Relaxed structures from a DFT study of a Si vacancy near the interface of Si4O5N2 on Si(001)

They can include metastable forms and reference structures, such as a clean host or a free molecule. Learned potentials proposed many of the starting structures, and made any amorphous part.

A periodic cell (H6N22O54Si153, charge +1, net moment 1 μB), relaxed in r2SCAN:
235
Lattice="11.5491 0 0 0 11.5491 0 -0.5436 -0.5228 28.8671" pbc="T T T"
O 10.903 7.288 0.184
O 0.556 11.211 0.183
Si 9.222 4.466 0.267
O 3.402 11.26 0.331
Si 10.517 11.391 0.544
O 5.151 6.028 0.561
Si 4.594 7.549 0.628
Si 5.037 11.245 0.648
Si 2.194 3.525 0.653
Si 5.185 3.279 0.806
Si 9.459 7.505 1.007
Si 2.295 7.578 1.002
Si 1.952 11.292 1.105
O 5.586 8.056 1.821
Si 5.447 5.233 2.007
Si 1.818 5.505 1.991
Si 9.579 9.616 2.034
Si 5.484 1.469 2.142
Si 1.818 1.771 2.202
Si 9.379 5.566 2.294
Si 5.577 9.639 2.298
Si 1.858 9.387 2.394
Si 11.225 1.629 3.169
Si 7.449 1.756 3.436
Si 11.448 5.474 3.405
Si 7.338 5.589 3.415
Si 7.625 9.66 3.43
Si 3.646 5.539 3.503
Si 11.382 9.393 3.536
Si 3.668 1.697 3.623
Si 3.726 9.534 3.748
Si 11.297 3.515 4.696
Si 7.508 7.595 4.712
Si 7.437 3.673 4.803
Si 11.353 7.42 4.803
Si 11.361 11.402 4.762
Si 7.559 -0.078 4.879
Si 3.664 3.655 4.904
Si 3.703 7.482 4.877
Si 3.643 11.422 5.049
Si 9.412 3.657 6.135
Si 9.412 7.491 6.139
Si 1.666 3.605 6.156
Si 1.731 7.485 6.179
Si 5.637 7.525 6.193
Si 1.66 11.399 6.242
Si 9.485 11.409 6.197
Si 5.577 3.669 6.256
Si 5.63 11.394 6.262
Si 1.705 5.559 7.535
Si 9.422 5.582 7.529
Si 1.693 9.435 7.523
Si 9.44 9.445 7.51
Si 1.706 1.747 7.594
Si 5.609 1.748 7.61
Si 9.447 1.763 7.567
Si 5.62 5.612 7.581
Si 5.599 9.443 7.571
Si 3.655 1.731 8.921
Si 7.53 1.735 8.944
Si 3.653 5.596 8.908
Si 7.53 5.593 8.943
Si 11.345 5.599 8.923
Si 3.624 9.458 8.874
Si 7.532 9.458 8.911
Si 11.35 9.455 8.903
Si 11.355 1.754 8.955
Si -0.185 -0.186 10.309
Si 7.515 -0.187 10.318
Si -0.182 3.668 10.295
Si 3.668 3.651 10.264
Si 7.516 3.654 10.28
Si 7.526 7.549 10.276
Si -0.182 7.558 10.27
Si 3.628 7.56 10.254
Si 3.641 11.354 10.279
Si 1.759 3.638 11.643
Si 9.43 3.622 11.621
Si 5.587 3.663 11.627
Si 5.567 7.628 11.596
Si 9.455 7.582 11.628
Si 1.75 -0.192 11.689
Si 5.552 -0.182 11.656
Si 9.447 -0.176 11.682
Si 1.729 7.537 11.665
Si 9.473 5.593 12.845
Si 5.527 5.673 12.847
Si 5.553 1.737 13.015
Si 1.744 5.566 12.97
Si 1.737 1.735 13.064
Si 9.435 1.74 13.058
Si 1.791 9.444 13.085
Si 5.603 9.498 13.101
Si 9.44 9.474 13.075
Si 7.507 5.759 14.043
Si -0.224 5.422 14.256
Si 3.686 5.656 14.312
Si -0.193 1.694 14.445
Si 7.471 1.709 14.382
Si 3.667 1.795 14.44
Si -0.164 9.406 14.405
Si 3.705 9.443 14.527
Si 7.544 9.607 14.511
Si 7.321 3.845 15.289
Si -0.134 7.35 15.533
Si 7.521 7.533 15.592
Si -0.189 -0.249 15.815
Si 3.733 -0.117 15.821
Si -0.272 3.599 15.842
Si 3.604 3.793 15.752
Si 3.727 7.46 15.874
Si 7.615 -0.03 16.059
Si 9.06 3.848 16.755
Si 5.615 4.436 16.802
Si 9.479 7.071 16.781
Si 1.678 6.87 16.932
Si 1.745 0.166 17.028
H 1.73 1.666 17.034
Si 5.772 6.789 16.954
Si 1.694 4.363 17.069
Si 5.578 -0.052 17.32
N 9.277 5.416 17.423
Si 9.678 -0.048 17.482
O 8.297 2.746 17.783
O 1.372 7.836 18.235
O 5.361 10.104 18.226
O 6.036 3.949 18.35
N 5.648 1.336 18.436
N 9.765 7.625 18.42
O 10.238 1.107 18.541
O 6.272 6.97 18.515
O 9.472 10.227 18.468
Si 6.896 2.595 18.611
O 1.969 3.712 18.56
Si 9.689 5.999 18.956
Si 1.841 -0.057 19.364
Si 9.383 8.929 19.427
O 11.117 5.435 19.479
N 3.555 -0.108 19.627
O 3.414 8.661 19.581
Si 4.426 9.935 19.569
Si 1.805 8.37 19.691
Si 4.535 1.316 19.796
Si 7.125 7.063 19.892
Si 10.863 1.317 20.043
N 1.04 1.485 19.959
Si 1.914 3.038 20.037
N 7.794 8.663 20.021
O 7.395 2.33 20.12
N 8.473 5.926 20.138
N 1.18 9.986 20.053
N 3.48 2.527 20.573
O 1.351 7.101 20.688
O 7.559 -0.293 20.802
Si 0.44 5.703 20.827
O 10.367 9.02 20.771
O 5.413 9.705 20.832
O 10.606 -0.007 20.931
O 10.136 2.5 20.893
O 1.315 4.293 20.988
H 6.139 6.84 20.951
Si 7.02 9.753 21.07
Si 7.041 1.189 21.238
Si -0.103 10.187 21.181
N 5.362 1.154 21.351
Si 9.011 5.655 21.739
N 10.743 5.897 22.045
H 2.885 0.544 22.101
Si 3.877 1.622 22.074
O 8.63 4.167 22.245
Si 9.243 2.676 22.258
O 7.987 1.658 22.465
O 8.111 6.701 22.593
O 7.347 9.298 22.611
O 0.555 10.353 22.672
Si 7.258 7.85 23.327
O 5.668 7.471 23.383
O 3.964 2.058 23.649
O 10.168 2.451 23.557
H 1.263 4.807 23.733
Si 10.952 6.219 23.724
O 10.773 7.802 24.101
Si 1.033 10.896 24.146
H 7.074 4.428 24.348
N 0.865 5.537 24.311
O 3.249 8.156 24.348
O 2.543 -0.069 24.372
O 9.665 5.57 24.502
O 0.076 0.563 24.596
Si 4.73 7.582 24.691
Si 3.599 1.051 24.91
Si 10.535 1.694 24.924
N 7.865 7.795 24.94
N 0.894 9.513 25.146
N 7.105 4.999 25.182
Si 8.388 6.124 25.33
O 4.939 0.303 25.441
O 4.591 6.099 25.382
Si 10.921 8.799 25.378
Si 2.221 8.548 25.56
O 9.83 9.973 25.564
O 9.288 0.994 25.693
N 5.418 8.689 25.824
O -0.428 2.834 25.905
Si 1.356 5.606 25.958
Si 7.101 8.902 26.039
O 3.026 1.965 26.121
N 7.335 10.625 26.077
Si 5.716 5.206 26.159
O 1.838 7.121 26.239
Si 8.955 -0.449 26.346
O 2.447 4.489 26.384
Si 5.968 -0.028 26.666
O 10.892 7.939 26.749
O 2.99 9.43 26.665
N 5.058 3.729 26.762
Si 3.375 3.307 26.991
N 0.012 5.293 27.014
N 8.864 6.168 26.981
Si 4.487 9.157 27.177
O 6.522 1.373 27.285
Si -0.339 3.638 27.284
O 6.284 6.102 27.41
Si 10.467 6.542 27.438
O 7.492 8.445 27.562
Si 6.022 2.804 27.873
Si 7.611 6.863 27.946
N 5.159 10.58 27.895
O 9.267 -0.392 27.971
O 0.688 2.838 28.216
O 9.857 3.543 28.18
O 4.406 7.937 28.222
O 7.347 3.627 28.355
H 1.205 7.318 28.528
N 3.179 2.979 28.707

A periodic cell (H6N22O54Si153, charge +2), relaxed in r2SCAN:
235
Lattice="11.5491 0 0 0 11.5491 0 -0.5436 -0.5228 28.8671" pbc="T T T"
O 10.886 7.331 0.147
O 0.586 11.103 0.109
Si 10.561 10.831 0.166
Si 9.204 4.467 0.283
O 3.408 11.325 0.354
Si 2.187 3.53 0.634
O 5.16 6.026 0.567
Si 4.592 7.542 0.634
Si 5.053 11.26 0.635
Si 5.209 3.272 0.805
Si 9.444 7.464 0.989
Si 2.293 7.566 1.002
Si 1.95 11.275 1.105
O 5.578 8.062 1.826
Si 5.456 5.229 2.011
Si 1.819 5.499 1.998
Si 5.547 1.472 2.149
Si 9.59 9.555 2.055
Si 1.725 1.774 2.175
Si 9.379 5.556 2.314
Si 5.567 9.65 2.283
Si 1.884 9.382 2.398
Si 7.583 1.777 3.424
Si 11.46 5.51 3.426
Si 7.34 5.606 3.429
Si 7.601 9.689 3.432
Si 11.259 1.767 3.458
Si 3.653 5.547 3.505
Si 11.415 9.443 3.545
Si 3.651 1.707 3.593
Si 3.74 9.547 3.762
Si 7.521 7.612 4.719
Si 7.477 3.685 4.809
Si 11.36 7.461 4.814
Si 11.361 11.417 4.839
Si 7.586 -0.045 4.882
Si 11.348 3.642 4.852
Si 3.673 3.66 4.898
Si 3.713 7.492 4.883
Si 3.643 11.447 5.044
Si 1.732 3.66 6.239
Si 5.597 3.674 6.248
Si 9.412 3.704 6.203
Si 1.746 7.514 6.192
Si 5.646 7.545 6.199
Si 9.42 7.518 6.155
Si 9.479 11.417 6.248
Si 1.688 11.418 6.285
Si 5.638 11.421 6.256
Si 9.443 9.454 7.545
Si 1.72 1.771 7.629
Si 5.621 1.765 7.617
Si 9.454 1.786 7.599
Si 1.736 5.611 7.583
Si 5.636 5.624 7.579
Si 9.426 5.626 7.573
Si 1.709 9.451 7.552
Si 5.61 9.466 7.572
Si 3.674 1.749 8.944
Si 3.686 5.629 8.934
Si 3.644 9.479 8.892
Si 7.531 9.475 8.931
Si 11.36 9.473 8.926
Si 7.534 1.753 8.966
Si 11.364 1.773 8.982
Si 7.529 5.619 8.967
Si 11.359 5.627 8.95
Si -0.176 -0.17 10.33
Si 3.653 -0.179 10.297
Si 7.519 -0.17 10.336
Si -0.173 3.691 10.315
Si 3.681 3.674 10.279
Si 7.52 3.675 10.296
Si -0.171 7.579 10.297
Si 3.651 7.584 10.28
Si 7.523 7.57 10.3
Si 9.436 3.638 11.635
Si 5.595 3.681 11.646
Si 9.458 7.6 11.643
Si 5.578 7.653 11.629
Si 1.76 -0.177 11.704
Si 5.56 -0.167 11.676
Si 9.452 -0.162 11.696
Si 1.77 3.654 11.656
Si 1.744 7.553 11.681
Si 9.477 5.609 12.857
Si 5.53 5.689 12.867
Si 5.557 1.752 13.03
Si 1.752 5.581 12.983
Si 1.745 1.75 13.076
Si 9.44 1.754 13.069
Si 1.802 9.459 13.097
Si 5.61 9.519 13.126
Si 9.444 9.488 13.088
Si 7.512 5.774 14.057
Si -0.219 5.432 14.264
Si 3.689 5.669 14.327
Si 7.475 1.721 14.393
Si -0.156 9.415 14.409
Si -0.187 1.703 14.454
Si 3.671 1.807 14.453
Si 3.71 9.457 14.544
Si 7.551 9.623 14.526
Si 7.32 3.855 15.296
Si -0.13 7.361 15.537
Si 7.52 7.548 15.603
Si -0.185 -0.245 15.818
Si 3.735 -0.105 15.833
Si -0.27 3.607 15.848
Si 3.606 3.803 15.761
Si 3.725 7.472 15.887
Si 7.617 -0.018 16.067
Si 9.061 3.855 16.759
Si 5.616 4.442 16.813
Si 9.48 7.083 16.781
Si 1.676 6.878 16.942
Si 1.744 0.171 17.036
H 1.725 1.67 17.044
Si 5.769 6.796 16.959
Si 1.696 4.372 17.074
Si 5.58 -0.049 17.329
N 9.278 5.427 17.416
Si 9.677 -0.046 17.479
O 8.3 2.756 17.79
O 1.361 7.841 18.242
O 5.361 10.105 18.229
N 5.652 1.338 18.444
O 6.037 3.952 18.358
N 9.766 7.632 18.421
O 10.245 1.115 18.525
O 6.263 6.974 18.519
O 9.464 10.234 18.47
Si 6.899 2.598 18.619
O 1.973 3.712 18.559
Si 9.693 6.004 18.95
Si 1.842 -0.057 19.371
Si 9.378 8.934 19.427
O 11.123 5.435 19.462
N 3.556 -0.108 19.632
O 3.406 8.662 19.581
Si 4.421 9.932 19.57
Si 1.798 8.371 19.7
Si 4.538 1.315 19.801
Si 7.124 7.06 19.89
Si 10.865 1.325 20.028
N 1.043 1.486 19.958
Si 1.919 3.036 20.035
N 7.791 8.659 20.021
O 7.4 2.323 20.126
N 8.473 5.922 20.127
N 1.177 9.989 20.065
N 3.483 2.526 20.574
O 1.342 7.098 20.693
O 7.553 -0.304 20.811
Si 0.441 5.692 20.814
O 10.357 9.028 20.775
O 5.405 9.697 20.834
O 10.594 0.004 20.916
O 10.135 2.513 20.869
O 1.321 4.29 20.984
H 6.144 6.83 20.953
Si 7.011 9.743 21.071
Si 7.042 1.181 21.243
Si -0.118 10.2 21.178
N 5.363 1.155 21.361
Si 9.002 5.634 21.723
N 10.737 5.849 22.031
H 2.887 0.542 22.104
Si 3.874 1.624 22.074
Si 9.244 2.672 22.234
O 8.607 4.153 22.236
O 8.004 1.641 22.464
O 8.106 6.676 22.592
O 7.33 9.274 22.612
O 0.52 10.38 22.679
Si 7.236 7.819 23.31
O 5.645 7.442 23.372
O 10.194 2.461 23.523
O 3.943 2.07 23.649
H 1.311 4.766 23.72
Si 10.959 6.141 23.706
O 10.819 7.729 24.062
Si 1.013 10.912 24.147
H 7.056 4.388 24.335
N 0.867 5.461 24.306
O 3.221 8.134 24.341
O 2.527 -0.069 24.372
O 9.662 5.535 24.503
O 0.079 0.585 24.637
Si 4.699 7.548 24.674
Si 3.574 1.06 24.902
Si 10.509 1.704 24.897
N 7.837 7.754 24.93
N 0.871 9.516 25.135
N 7.089 4.962 25.168
Si 8.371 6.087 25.308
Si 10.905 8.773 25.289
O 9.782 9.937 25.301
O 4.913 0.307 25.432
O 4.568 6.064 25.365
Si 2.195 8.546 25.547
O 9.23 0.966 25.59
N 5.381 8.647 25.819
O 11.006 2.836 25.933
Si 1.348 5.591 25.948
Si 7.06 8.857 26.014
N 7.288 10.582 25.998
O 2.999 1.967 26.121
Si 5.699 5.177 26.139
Si 8.918 11.031 26.121
O 1.778 7.124 26.219
O 2.449 4.504 26.424
Si 5.95 -0.046 26.634
O 10.797 7.992 26.719
O 2.962 9.414 26.669
N 5.051 3.702 26.759
Si 3.365 3.296 27
N -0.013 5.309 26.992
N 8.841 6.141 26.968
Si 4.462 9.139 27.169
O 6.526 1.34 27.27
Si -0.36 3.656 27.288
O 6.261 6.081 27.392
Si 10.439 6.558 27.398
O 7.475 8.428 27.546
O 9.343 10.923 27.736
Si 6.03 2.778 27.855
Si 7.587 6.841 27.923
N 5.151 10.563 27.875
O 0.731 2.868 28.158
O 4.39 7.931 28.228
O 7.376 3.59 28.312
O 9.911 3.564 28.29
H 1.2 7.32 28.531
N 3.19 2.959 28.724

A periodic cell (H6N22O54Si153, charge +2), relaxed in r2SCAN:
235
Lattice="11.5491 0 0 0 11.5491 0 -0.5436 -0.5228 28.8671" pbc="T T T"
Si 9.667 3.575 0.085
O 10.906 7.388 0.136
O 0.435 0.103 0.248
Si 10.36 0.345 0.259
O 3.309 11.401 0.313
O 9.947 1.953 0.534
O 5.131 6.022 0.624
Si 4.944 11.223 0.582
Si 2.222 3.637 0.687
Si 4.574 7.539 0.671
Si 5.256 3.326 0.794
Si 9.475 7.494 0.996
Si 2.273 7.622 1.004
Si 1.849 11.451 1.09
O 5.546 8.075 1.87
Si 9.545 9.8 1.89
Si 9.497 5.335 2.011
Si 5.484 1.466 2.082
Si 5.511 5.243 2.055
Si 1.853 5.573 2.063
Si 1.911 1.883 2.269
Si 1.789 9.49 2.317
Si 5.527 9.677 2.28
Si 7.518 5.575 3.301
Si 11.411 5.561 3.374
Si 7.632 9.689 3.35
Si 3.7 5.594 3.532
Si 11.314 9.492 3.452
Si 7.209 1.754 3.616
Si 0.148 1.839 3.745
Si 3.756 1.765 3.708
Si 3.659 9.599 3.704
Si 7.558 7.603 4.626
Si 7.488 3.754 4.806
Si 11.346 7.515 4.756
Si 11.377 3.784 4.916
Si 3.711 7.554 4.869
Si 7.575 11.423 4.899
Si 11.358 11.38 4.861
Si 3.717 3.737 4.96
Si 3.656 11.446 5.068
Si 5.681 7.569 6.137
Si 9.423 7.553 6.116
Si 9.415 3.717 6.217
Si 1.731 7.556 6.157
Si 1.703 -0.095 6.308
Si 9.473 -0.093 6.26
Si 1.771 3.717 6.289
Si 5.629 3.726 6.294
Si 5.636 11.423 6.292
Si 9.452 9.471 7.534
Si 1.727 1.807 7.648
Si 5.638 1.79 7.626
Si 9.459 1.813 7.616
Si 1.746 5.68 7.598
Si 5.653 5.689 7.584
Si 9.426 5.669 7.554
Si 1.716 9.461 7.555
Si 5.639 9.451 7.572
Si 3.7 5.664 8.938
Si 11.355 5.657 8.944
Si 3.665 9.5 8.884
Si 7.552 9.499 8.937
Si 11.364 9.499 8.924
Si 3.687 1.774 8.953
Si 7.541 1.774 8.982
Si 11.368 1.798 8.995
Si 7.543 5.659 8.969
Si -0.166 -0.15 10.333
Si 3.67 -0.163 10.297
Si 7.531 -0.151 10.344
Si -0.167 3.722 10.314
Si 3.691 3.705 10.28
Si 7.527 3.707 10.294
Si -0.165 7.604 10.297
Si 3.664 7.609 10.29
Si 7.538 7.595 10.309
Si 5.605 3.702 11.649
Si 9.442 3.66 11.637
Si 5.595 7.673 11.639
Si 1.772 -0.16 11.704
Si 5.573 -0.152 11.683
Si 9.464 -0.143 11.704
Si 1.775 3.678 11.657
Si 1.747 7.58 11.683
Si 9.47 7.625 11.655
Si 9.49 5.628 12.86
Si 5.538 5.704 12.874
Si 5.567 1.77 13.033
Si 1.765 5.604 12.984
Si 1.756 1.768 13.074
Si 9.451 1.773 13.072
Si 1.811 9.479 13.106
Si 5.618 9.535 13.136
Si 9.454 9.51 13.098
Si 7.525 5.789 14.067
Si -0.208 5.449 14.272
Si 3.696 5.685 14.339
Si 7.487 1.731 14.398
Si -0.148 9.432 14.423
Si -0.177 1.714 14.459
Si 3.679 1.82 14.457
Si 7.561 9.637 14.539
Si 3.718 9.47 14.555
Si 7.328 3.865 15.299
Si -0.119 7.374 15.546
Si 7.529 7.56 15.61
Si -0.178 -0.229 15.832
Si 3.739 -0.091 15.842
Si -0.254 3.62 15.849
Si 3.618 3.813 15.768
Si 3.735 7.483 15.902
Si 7.625 -0.006 16.078
Si 9.07 3.86 16.765
Si 5.631 4.444 16.828
Si 9.489 7.089 16.795
Si 5.78 6.801 16.97
Si 1.682 6.885 16.958
Si 1.752 0.172 17.055
H 1.729 1.671 17.057
Si 1.71 4.372 17.092
Si 5.584 -0.044 17.339
N 9.292 5.431 17.416
Si 9.685 -0.039 17.502
O 8.309 2.758 17.787
O 5.365 10.101 18.222
O 1.358 7.845 18.253
O 6.056 3.947 18.366
N 9.771 7.632 18.429
O 10.251 1.12 18.544
N 5.661 1.339 18.452
O 6.285 6.972 18.52
O 9.462 10.231 18.474
Si 6.915 2.589 18.633
O 1.994 3.696 18.563
Si 9.705 6.002 18.96
Si 1.853 -0.064 19.394
Si 9.379 8.933 19.441
O 11.14 5.435 19.457
N 3.57 -0.113 19.632
O 3.411 8.656 19.571
Si 4.429 9.925 19.569
Si 1.803 8.365 19.716
Si 4.553 1.31 19.819
Si 7.136 7.047 19.904
N 1.055 1.476 19.969
Si 1.934 3.025 20.048
N 7.795 8.648 20.036
Si 10.877 1.321 20.052
O 7.43 2.292 20.128
N 8.482 5.904 20.126
N 1.188 9.983 20.085
N 3.494 2.513 20.591
O 1.348 7.088 20.698
O 7.563 -0.328 20.843
Si 0.445 5.68 20.825
O 10.365 9.02 20.777
O 5.407 9.687 20.831
O 10.599 -0.009 20.918
O 10.166 2.507 20.905
H 6.139 6.81 20.948
O 1.331 4.28 20.981
Si 7.009 9.721 21.098
Si -0.114 10.189 21.198
Si 7.069 1.165 21.265
N 5.385 1.157 21.372
Si 9.004 5.614 21.732
N 10.74 5.812 22.032
H 2.922 0.501 22.104
Si 3.889 1.603 22.093
O 8.604 4.133 22.236
Si 9.275 2.668 22.276
O 8.04 1.625 22.477
O 8.091 6.66 22.567
O 7.292 9.231 22.631
O 0.509 10.368 22.695
Si 7.207 7.769 23.325
O 5.619 7.37 23.376
O 10.228 2.491 23.57
O 3.93 2.043 23.667
Si 10.949 6.099 23.719
H 1.199 4.608 23.793
O 10.821 7.697 24.013
Si 0.985 10.873 24.183
H 7.042 4.363 24.328
O 2.494 -0.089 24.381
N 0.815 5.361 24.351
O 3.181 8.018 24.359
O 9.635 5.509 24.489
O 0.045 0.544 24.672
Si 4.672 7.459 24.684
Si 3.562 1.015 24.912
Si 10.466 1.663 24.933
N 7.814 7.698 24.933
N 0.853 9.454 25.133
N 7.094 4.91 25.177
Si 8.363 6.044 25.333
Si 10.87 8.726 25.265
O 9.749 9.888 25.267
O 4.894 0.226 25.39
O 9.122 0.908 25.442
O 4.575 5.983 25.395
Si 2.142 8.434 25.557
N 5.346 8.576 25.811
Si 1.276 5.469 26.008
Si 7.03 8.784 26.026
N 7.246 10.501 25.985
O 10.926 2.697 26.088
Si 8.874 10.992 26.081
O 3.03 1.911 26.155
Si 5.721 5.111 26.17
O 1.717 7.014 26.229
O 2.437 4.428 26.457
Si 5.906 -0.138 26.611
O 10.791 7.896 26.648
O 2.912 9.288 26.689
N 5.109 3.624 26.787
Si 3.41 3.253 27.009
N 8.827 6.095 26.978
N -0.087 5.201 27.067
Si 4.427 9.051 27.157
O 6.449 1.221 27.293
Si 10.414 6.519 27.41
Si 10.963 3.573 27.455
O 6.269 5.971 27.452
O 7.412 8.35 27.552
O 9.325 11.008 27.645
Si 6.165 2.714 27.865
N 5.074 10.496 27.852
Si 7.588 6.772 27.964
O 7.66 3.258 28.234
O 4.405 7.864 28.239
O 0.578 2.895 28.383
H 1.214 7.274 28.506
N 3.204 2.972 28.737

A periodic cell (H6N22O54Si153, charge +1, net moment 1 μB), relaxed in r2SCAN:
235
Lattice="11.5491 0 0 0 11.5491 0 -0.5436 -0.5228 28.8671" pbc="T T T"
O 10.919 7.47 0.206
O 3.311 11.282 0.282
O 5.108 6.07 0.532
Si 4.57 7.598 0.615
Si 4.944 11.282 0.638
Si 10.766 11.518 0.637
Si 2.188 3.576 0.662
Si 5.17 3.316 0.789
Si 2.273 7.634 0.999
Si 1.806 11.349 1.027
Si 9.489 7.681 1.104
O 10.512 1.221 1.735
O 5.581 8.098 1.792
Si 5.436 5.271 1.976
Si 1.816 5.548 1.985
Si 9.394 5.571 1.964
Si 9.604 9.786 2.012
Si 5.466 1.496 2.113
Si 1.903 1.802 2.194
Si 5.549 9.682 2.279
Si 1.798 9.462 2.365
Si 11.363 1.608 3.167
Si 11.372 5.488 3.281
Si 7.411 5.588 3.265
Si 7.403 1.752 3.433
Si 7.62 9.695 3.392
Si 3.646 5.567 3.483
Si 11.346 9.397 3.543
Si 3.704 1.709 3.63
Si 3.686 9.561 3.71
Si 11.24 3.552 4.62
Si 7.515 7.586 4.623
Si 7.423 3.71 4.73
Si 11.323 7.397 4.754
Si 3.681 7.508 4.848
Si 11.345 11.389 4.774
Si 7.527 -0.077 4.874
Si 3.647 3.682 4.882
Si 3.632 11.426 5.043
Si 1.625 3.612 6.098
Si 9.379 3.669 6.092
Si 1.702 7.479 6.14
Si 5.64 7.53 6.133
Si 9.391 7.494 6.096
Si 5.575 3.696 6.213
Si 1.65 11.407 6.236
Si 9.458 11.42 6.187
Si 5.614 11.395 6.26
Si 9.428 1.78 7.541
Si 1.682 5.555 7.501
Si 5.605 5.629 7.547
Si 9.399 5.588 7.496
Si 1.675 9.427 7.497
Si 5.595 9.432 7.545
Si 9.425 9.442 7.483
Si 1.684 1.767 7.566
Si 5.598 1.77 7.579
Si 3.613 9.446 8.846
Si 3.641 1.745 8.891
Si 7.514 1.743 8.924
Si 11.337 1.762 8.933
Si 3.635 5.594 8.875
Si 7.512 5.598 8.918
Si 11.324 5.599 8.895
Si 7.522 9.454 8.893
Si 11.334 9.453 8.882
Si 3.656 3.656 10.246
Si 3.613 7.552 10.234
Si 3.631 11.354 10.246
Si 7.505 -0.185 10.295
Si 11.351 -0.185 10.287
Si 7.503 3.66 10.262
Si 11.352 3.672 10.28
Si 7.516 7.546 10.262
Si 11.353 7.554 10.252
Si 5.541 -0.187 11.634
Si 1.747 3.636 11.629
Si 9.417 3.622 11.609
Si 5.576 3.66 11.613
Si 1.717 7.531 11.65
Si 5.554 7.619 11.58
Si 9.444 7.576 11.617
Si 1.742 -0.196 11.667
Si 9.435 -0.18 11.666
Si 9.464 5.59 12.841
Si 5.52 5.666 12.839
Si 5.547 1.729 13.001
Si 9.426 1.734 13.047
Si 1.735 5.561 12.963
Si 1.732 1.727 13.052
Si 1.782 9.439 13.07
Si 5.594 9.49 13.085
Si 9.433 9.468 13.064
Si 7.497 5.749 14.042
Si -0.232 5.417 14.253
Si 3.681 5.643 14.305
Si -0.2 1.683 14.436
Si 7.462 1.698 14.377
Si 3.665 1.781 14.433
Si -0.171 9.397 14.399
Si 3.699 9.43 14.515
Si 7.536 9.592 14.503
Si 7.318 3.833 15.29
Si -0.138 7.342 15.538
Si 7.517 7.52 15.597
Si 3.605 3.778 15.749
Si -0.192 -0.259 15.816
Si 3.736 -0.134 15.818
Si -0.275 3.588 15.835
Si 3.728 7.445 15.867
Si 7.611 -0.048 16.056
Si 9.059 3.832 16.756
Si 5.616 4.42 16.81
Si 9.475 7.054 16.789
Si 1.683 6.849 16.927
Si 1.748 0.156 17.023
H 1.734 1.656 17.032
Si 5.771 6.775 16.966
Si 1.694 4.344 17.065
Si 5.579 -0.081 17.329
N 9.272 5.398 17.437
Si 9.673 -0.069 17.488
O 8.3 2.725 17.785
O 1.393 7.796 18.246
O 5.37 10.083 18.253
N 5.651 1.313 18.441
O 6.039 3.924 18.356
N 9.754 7.605 18.433
O 6.27 6.958 18.531
O 9.457 10.206 18.476
O 10.234 1.078 18.558
Si 6.9 2.569 18.615
O 1.963 3.701 18.563
Si 9.679 5.98 18.971
Si 1.848 -0.077 19.358
Si 9.38 8.911 19.439
O 11.102 5.417 19.507
N 3.561 -0.133 19.644
O 3.426 8.636 19.615
Si 4.437 9.911 19.599
Si 1.814 8.342 19.7
Si 4.539 1.296 19.799
Si 7.118 7.048 19.911
N 1.044 1.465 19.959
Si 1.915 3.02 20.038
N 1.182 9.961 20.033
Si 10.868 1.292 20.055
O 7.405 2.295 20.122
N 7.798 8.641 20.055
N 8.465 5.909 20.16
N 3.483 2.51 20.573
O 1.341 7.082 20.706
O 7.568 -0.322 20.848
Si 0.434 5.68 20.849
O 10.374 9 20.776
O 10.137 2.476 20.906
O 5.424 9.681 20.869
O 10.627 -0.028 20.956
O 1.314 4.272 20.997
H 6.141 6.822 20.979
Si 7.033 9.724 21.117
Si -0.085 10.159 21.176
Si 7.046 1.168 21.253
N 5.365 1.138 21.356
Si 9.009 5.628 21.753
H 2.881 0.533 22.107
Si 3.879 1.607 22.075
N 10.734 5.859 22.078
Si 9.248 2.657 22.271
O 8.625 4.146 22.27
O 7.991 1.643 22.48
O 8.145 6.665 22.657
O 7.39 9.266 22.66
O 0.613 10.294 22.653
O 5.721 7.462 23.443
Si 7.313 7.822 23.392
O 3.974 2.039 23.649
O 10.18 2.464 23.569
Si 10.931 6.237 23.746
H 1.247 4.849 23.76
O 10.732 7.839 24.022
Si 1.073 10.861 24.121
N 0.853 5.586 24.333
O 2.581 -0.11 24.386
O 3.281 8.174 24.369
O 0.105 0.533 24.51
H 7.087 4.395 24.457
O 9.697 5.603 24.649
Si 4.766 7.624 24.73
Si 3.627 1.032 24.914
Si 10.628 1.697 24.905
N 7.912 7.771 25.034
N 0.889 9.489 25.142
N 7.099 5 25.268
Si 10.892 8.804 25.322
O 4.987 0.31 25.443
Si 8.384 6.091 25.449
O 4.591 6.154 25.433
Si 2.231 8.552 25.567
O 9.848 10.005 25.563
O 9.402 1.036 25.74
O -0.179 2.815 25.815
N 5.472 8.748 25.844
Si 1.348 5.627 25.977
O 3.043 1.95 26.118
Si 7.158 8.958 26.076
Si 5.69 5.249 26.218
N 7.415 10.68 26.178
O 1.831 7.141 26.27
Si 9.063 -0.396 26.426
O 2.418 4.481 26.361
O 10.757 7.868 26.642
O 3.002 9.463 26.644
Si 6 0.013 26.697
N 5.019 3.766 26.754
Si 3.357 3.31 26.975
N 0.016 5.292 27.051
Si -0.311 3.599 27.211
N 8.831 5.978 27.227
Si 4.496 9.212 27.176
O 6.53 1.428 27.29
O 6.275 6.209 27.427
Si 10.505 6.55 27.511
O 7.601 8.491 27.579
O 9.743 3.422 27.785
Si 6.014 2.86 27.86
N 5.142 10.631 27.907
O 9.554 -0.33 28.003
Si 7.544 6.966 28.099
O 7.28 3.787 28.205
O 4.399 7.977 28.202
O 0.599 2.855 28.295
Si 8.703 4.422 28.459
H 1.202 7.348 28.51
N 3.154 2.998 28.683
